Relaxed surfaces of Rb2Ba2TeMn3O12 (P-3m1)

Miller indices refer to the conventional cell with roughly a = 5.8 Å, c = 10.0 Å. A slab's termination, or an adsorbate's site, needn't be the most stable one. Unless it was free, the lattice is the bulk crystal's, which may come from another functional.

A (11-22) slab (12 Ba, 18 Mn, 72 O, 12 Rb and 6 Te atoms), relaxed in r2SCAN+U with the first 62 atoms held:
120
Lattice="10.1541 0 0 0.0001 11.5591 0 0 0 31.9453" pbc="T T F"
Mn 0 1.657 12.183
Te 5.077 7.436 12.183
O 9.427 3.351 12.647
O 4.343 9.175 12.634
O 8.7 0.601 12.804
O 3.609 6.342 12.827
Rb 8.462 6.326 12.836
Ba 3.385 0.43 12.905
O 4.35 3.56 13.003
O 9.42 9.373 12.97
Mn 0 11.158 13.394
Mn 5.077 5.201 13.498
O 0.727 1.24 13.889
O 5.811 6.987 13.922
Ba 1.692 4.37 13.987
O 6.531 4.199 14.088
O 1.468 10.018 14.065
Rb 6.769 10.033 14.056
O 5.804 1.45 14.245
O 0.734 7.184 14.258
Mn 5.077 3.144 14.709
Te 0 8.923 14.709
O 4.35 4.838 15.173
O 9.42 10.662 15.16
O 3.623 2.089 15.33
Ba 8.462 1.917 15.431
Rb 3.385 7.813 15.363
O 8.686 7.829 15.353
O 9.427 5.048 15.53
O 4.343 10.86 15.496
Mn 5.077 1.087 15.92
Mn 0 6.688 16.025
O 5.804 2.727 16.416
O 0.734 8.474 16.449
Ba 6.769 5.858 16.514
O 1.454 5.686 16.615
Rb 1.692 11.521 16.583
O 6.545 11.505 16.592
O 0.727 2.937 16.772
O 5.811 8.672 16.785
Mn 0 4.631 17.236
Te 5.077 10.411 17.236
O 4.343 0.591 17.687
O 9.427 6.325 17.7
O 8.7 3.576 17.857
O 3.609 9.316 17.88
Rb 8.462 9.301 17.889
O 9.42 0.788 18.023
Ba 3.385 3.405 17.958
O 4.35 6.535 18.056
Mn 0 2.574 18.447
Mn 5.077 8.176 18.552
O 0.727 4.215 18.942
Ba 1.692 7.345 19.041
O 5.811 9.961 18.975
O 1.467 1.433 19.118
Rb 6.769 1.449 19.109
O 6.531 7.173 19.141
O 5.804 4.424 19.299
O 0.734 10.159 19.311
Te 0 0.339 19.763
Mn 5.077 6.118 19.763
O 4.368 0.909 8.089
O 5.369 4.06 8.386
Mn 5.31 2.411 8.625
O 1.478 6.803 8.823
Rb 6.557 6.595 8.949
O 6.627 1.293 9.224
O 0.782 4.15 9.25
O 5.84 10.137 9.278
Ba 1.984 1.343 9.381
Mn 5.133 0.267 9.677
Te 0.081 6.013 9.667
O 9.174 7.523 9.904
O 4.466 2.079 10.24
O 8.737 4.827 10.187
Rb 3.402 4.966 10.186
O 3.61 10.846 10.352
O 9.476 2.03 10.48
O 4.352 7.869 10.458
Ba 8.233 10.337 10.596
Mn 10.146 3.71 10.906
Mn 5.018 9.707 10.851
O 0.722 5.526 11.409
Rb 1.722 8.551 11.354
O 5.801 11.322 11.435
O 6.536 8.55 11.528
O 1.47 2.701 11.587
Ba 6.841 2.684 11.664
O 5.818 5.699 11.729
O 0.732 11.503 11.699
O 9.413 2.076 20.216
O 4.345 7.831 20.246
Ba 8.39 5.09 20.283
O 3.607 5.074 20.358
O 8.695 10.784 20.417
O 4.355 2.248 20.538
O 9.43 8.012 20.51
Rb 3.356 10.785 20.588
Mn 5.085 4.066 21.04
Mn 0.06 9.627 21.094
Ba 6.998 8.998 21.35
O 5.756 5.745 21.465
O 0.726 11.465 21.487
O 1.467 8.488 21.593
O 0.611 5.696 21.706
Rb 1.675 2.81 21.76
O 6.494 2.949 21.759
O 6.057 0.252 22.043
Te 4.996 1.763 22.28
Mn 10.097 7.508 22.268
Ba 3.092 6.433 22.565
O 4.295 3.627 22.695
O 8.605 6.482 22.722
O 9.391 9.198 22.667
Rb 8.674 1.181 22.997
O 3.6 0.976 23.127
Mn 9.921 5.364 23.321
O 9.862 3.715 23.56
O 0.709 6.866 23.857

A (10-12) slab (8 Ba, 12 Mn, 48 O, 8 Rb and 4 Te atoms, net moment 2 μB), relaxed in r2SCAN+U with the first 34 atoms held:
80
Lattice="5.8636 0 0 0 14.2245 0 0 0 30.1218" pbc="T T F"
O 1.661 2.986 12.257
O 4.203 2.986 12.257
O 1.259 10.126 12.295
O 4.605 10.126 12.295
Rb 0 5.462 13.412
O 0 12.359 13.534
Ba 2.932 12.669 13.508
O 2.932 5.289 13.556
Te 2.932 3.352 13.678
Mn 0 10.464 13.678
O 2.932 1.415 13.799
Ba 2.932 8.259 13.847
O 0 8.569 13.822
Rb 0 1.242 13.943
O 1.661 3.717 15.098
O 4.203 3.717 15.098
O 1.259 10.803 15.061
O 4.605 10.803 15.061
Mn 0 12.136 15.382
Mn 2.932 5.168 15.529
O 1.271 13.587 15.813
O 4.593 13.587 15.813
O 1.673 6.501 15.85
O 4.191 6.501 15.85
Rb 2.932 1.837 16.968
O 0 1.664 17.112
O 2.932 8.735 17.089
Ba 0 9.045 17.064
Mn 2.932 6.84 17.233
Te 0 13.952 17.233
Ba 0 4.635 17.402
O 2.932 4.945 17.377
O 0 12.015 17.354
Rb 2.932 11.842 17.499
O 3.668 11.806 7.308
O 0.144 3.699 7.731
Mn 0.064 5.255 8.222
O 1.195 11.357 8.284
Mn 2.541 12.224 8.316
O 2.197 13.882 8.41
O 4.644 6.629 8.604
O 1.291 6.651 8.62
Rb 2.954 9.002 9.225
O 4.849 14.098 9.164
O 3.121 1.803 10.022
Ba 0.105 2.019 9.957
Te 0.017 7.067 10.036
O 0.003 8.983 9.973
O 3.114 12.19 9.964
Mn 3.303 14.173 9.954
O 0.038 5.055 10.1
Rb 2.968 4.986 10.492
Ba 0.042 12.224 10.632
O 1.713 0.17 11.366
O 4.598 7.347 11.456
O 1.286 7.362 11.463
O 4.188 0.132 11.639
Mn 2.931 1.485 11.829
Mn 0.001 8.817 11.944
O 1.272 0.045 18.638
O 1.689 7.138 18.619
O 4.242 7.149 18.573
O 4.584 0.06 18.662
Mn 5.815 1.552 19.113
Mn 2.968 8.402 19.105
O 1.277 2.864 19.226
O 4.588 2.831 19.498
O 4.26 9.893 19.632
O 1.679 9.877 19.679
Ba 3.089 5.109 20.221
Rb 0.037 12.298 20.321
O 0.094 4.976 20.628
Ba 2.895 0.966 20.684
Mn 0.441 3.278 20.797
O 2.964 12.187 20.809
O 0.14 1.277 20.903
Rb 0.075 7.674 20.925
O 3.005 7.956 20.86
Te 2.989 10.319 21.014
O 1.902 3.261 21.736

A (01-14) slab (12 Ba, 18 Mn, 72 O, 12 Rb and 6 Te atoms, net moment 5 μB), relaxed in r2SCAN+U with the first 44 atoms held:
120
Lattice="5.8636 0 0 0 22.6196 0 0 0 29.353" pbc="T T F"
O 1.661 1.389 12.422
O 4.203 1.389 12.422
O 1.673 12.673 12.46
O 4.191 12.673 12.46
O 0 7.689 12.742
O 0 18.991 12.789
Rb 2.932 19.185 12.904
Ba 2.932 7.816 13.026
Mn 0 5.872 13.146
Te 2.932 0.171 13.239
Mn 2.932 11.481 13.239
Mn 0 17.091 13.331
Ba 2.932 15.147 13.451
Rb 2.932 3.778 13.573
O 0 3.971 13.688
O 0 15.273 13.735
O 1.673 10.289 14.018
O 4.191 10.289 14.018
O 1.661 21.573 14.056
O 4.203 21.573 14.056
O 1.271 5.948 14.658
O 4.593 5.948 14.658
O 1.259 17.231 14.695
O 4.605 17.231 14.695
O 2.932 0.93 15.025
O 2.932 12.247 14.978
Rb 0 1.123 15.14
Ba 0 12.374 15.262
Mn 2.932 10.43 15.382
Te 0 4.73 15.475
Mn 0 16.039 15.475
Mn 2.932 21.649 15.567
Ba 0 19.705 15.687
Rb 0 8.336 15.809
O 2.932 8.529 15.924
O 2.932 19.831 15.971
O 1.271 3.512 16.291
O 4.593 3.512 16.291
O 1.259 14.847 16.254
O 4.605 14.847 16.254
O 1.661 10.506 16.893
O 4.203 10.506 16.893
O 1.673 21.79 16.931
O 4.191 21.79 16.931
O 0.534 8.598 7.431
O 2.953 3.795 7.787
O 5.137 20.714 7.771
O 4.415 14.72 8.061
Te 3.147 13.486 8.496
Rb 2.842 9.849 8.597
Mn 5.562 19.255 8.571
Mn 2.942 2.403 8.731
Mn 0.06 7.745 8.748
Ba 2.902 21.291 8.962
O 0.026 17.441 9.215
O -0.001 5.952 9.3
Rb 2.971 16.878 9.367
O 1.689 1.222 9.53
O 4.186 1.227 9.546
O 4.129 12.175 9.507
Ba 2.93 5.727 9.58
O 1.49 11.967 9.823
O 4.6 7.978 10.046
O 1.285 7.977 10.099
O 4.488 19.375 10.171
O 1.249 19.515 10.159
O 2.764 14.218 10.252
O 2.929 3.199 10.579
Rb 5.81 14.404 10.704
Mn 2.933 1.374 10.903
Mn 5.848 6.876 10.964
Mn 2.786 12.365 10.974
Te 0.051 18.222 10.977
Ba 0.001 3.104 11.06
O 2.935 22.063 11.437
O 2.944 10.591 11.576
Ba 5.837 10.651 11.565
Rb 5.855 21.694 11.591
O 1.259 5.712 11.779
O 4.585 5.714 11.786
O 1.316 17.025 11.8
O 4.627 17.008 11.785
Rb 3.021 5.85 17.113
O 0.04 5.569 17.204
O 0.002 16.849 17.166
Ba 2.958 16.832 17.342
Te 2.86 9.28 17.726
Mn 0.048 15.036 17.659
Mn 3.133 20.438 17.732
Ba 2.969 1.915 17.764
Mn 0.266 3.767 17.95
O 4.571 19.482 18.069
O 0.154 13.158 18.172
O 1.546 8.1 18.253
Rb 3.065 12.867 18.313
O 0.296 1.943 18.466
O 4.216 8.067 18.646
O 1.916 19.22 18.601
O 1.649 4.194 18.879
O 1.294 15.264 19.039
Ba 5.771 21.777 19.131
O 4.704 15.121 19.194
O 4.873 3.957 19.323
O 3.071 21.233 19.494
O 3.044 10.063 19.562
Ba 0.573 6.487 19.859
O 4.218 1.266 20.045
Te 0.137 13.829 19.975
Mn 5.409 2.428 20.058
Rb 5.689 17.649 20.088
Mn 2.383 19.797 20.207
Mn 3.799 8.628 20.299
O 4.787 12.743 20.784
O 1.613 13.385 20.942
O 2.737 7.635 21.03
O 3.331 18.779 20.991
O 0.988 20.17 20.964
O 5.22 8.701 21.099
O 0.454 2.434 21.348
Rb 1.036 10.846 21.709
